Relaxed crystal structures

Sr2Fe2F10·H2O (Cmce), relaxed in r2SCAN+U:
{"group": "Cmce", "cell": {"a": 7.86, "b": 19.791, "c": 10.787}, "sites": [["Sr", "8e", 0.25, 0.2202, 0.25], ["Sr", "8f", 0, 0.1195, 0.5466], ["Fe", "8e", 0.25, 0.0342, 0.25], ["Fe", "8f", 0, 0.1822, 0.9369], ["O", "8f", 0, 0.0824, 0.9546], ["H", "16g", 0.1024, 0.0588, 0.9246], ["F", "8f", 0, 0.029, 0.212], ["F", "8f", 0, 0.1799, 0.7537], ["F", "8f", 0, 0.1992, 0.113], ["F", "8f", 0, 0.219, 0.3987], ["F", "16g", 0.2001, 0.1055, 0.3649], ["F", "16g", 0.2112, 0.0341, 0.6248], ["F", "16g", 0.2416, 0.1885, 0.9219]]}

FeHF4 (Imma), relaxed in r2SCAN+U:
{"group": "Imma", "cell": {"a": 5.487, "b": 7.918, "c": 5.448}, "sites": [["Fe", "4a", 0, 0, 0], ["H", "4e", 0, 0.25, 0.3579], ["F", "4e", 0, 0.25, 0.0369], ["F", "4e", 0, 0.25, 0.5292], ["F", "8g", 0.25, 0.0021, 0.25]]}

Fe4(OH)F7 (P1), relaxed in r2SCAN+U:
{"group": "P1", "cell": {"a": 5.108, "b": 5.231, "c": 5.164, "alpha": 90.13, "beta": 89.96, "gamma": 90.1}, "sites": [["Fe", "1a", 0, 0, 0], ["Fe", "1a", 0.0074, 0.5021, 0.4972], ["Fe", "1a", 0.4975, 0.9934, 0.4999], ["Fe", "1a", 0.498, 0.5014, 0.0107], ["F", "1a", 0.1647, 0.1437, 0.3504], ["F", "1a", 0.3344, 0.8464, 0.8598], ["F", "1a", 0.8449, 0.6512, 0.1472], ["F", "1a", 0.6719, 0.3439, 0.6525], ["F", "1a", 0.8314, 0.8427, 0.6539], ["F", "1a", 0.671, 0.1554, 0.1559], ["F", "1a", 0.1757, 0.3408, 0.8453], ["O", "1a", 0.3583, 0.6344, 0.37], ["H", "1a", 0.4697, 0.5296, 0.4798]]}

FeF2 (Pbca), relaxed in r2SCAN+U:
{"group": "Pbca", "cell": {"a": 9.931, "b": 5.27, "c": 5.09}, "sites": [["Fe", "8c", 0.8841, 0.036, 0.2756], ["F", "8c", 0.7866, 0.3608, 0.1396], ["F", "8c", 0.9748, 0.7412, 0.5025]]}

FeF2 (Pbca), relaxed in r2SCAN:
{"group": "Pbca", "cell": {"a": 5.055, "b": 5.197, "c": 5.093}, "sites": [["Fe", "4a", 0, 0, 0], ["F", "8c", 0.1694, 0.1551, 0.3499]]}
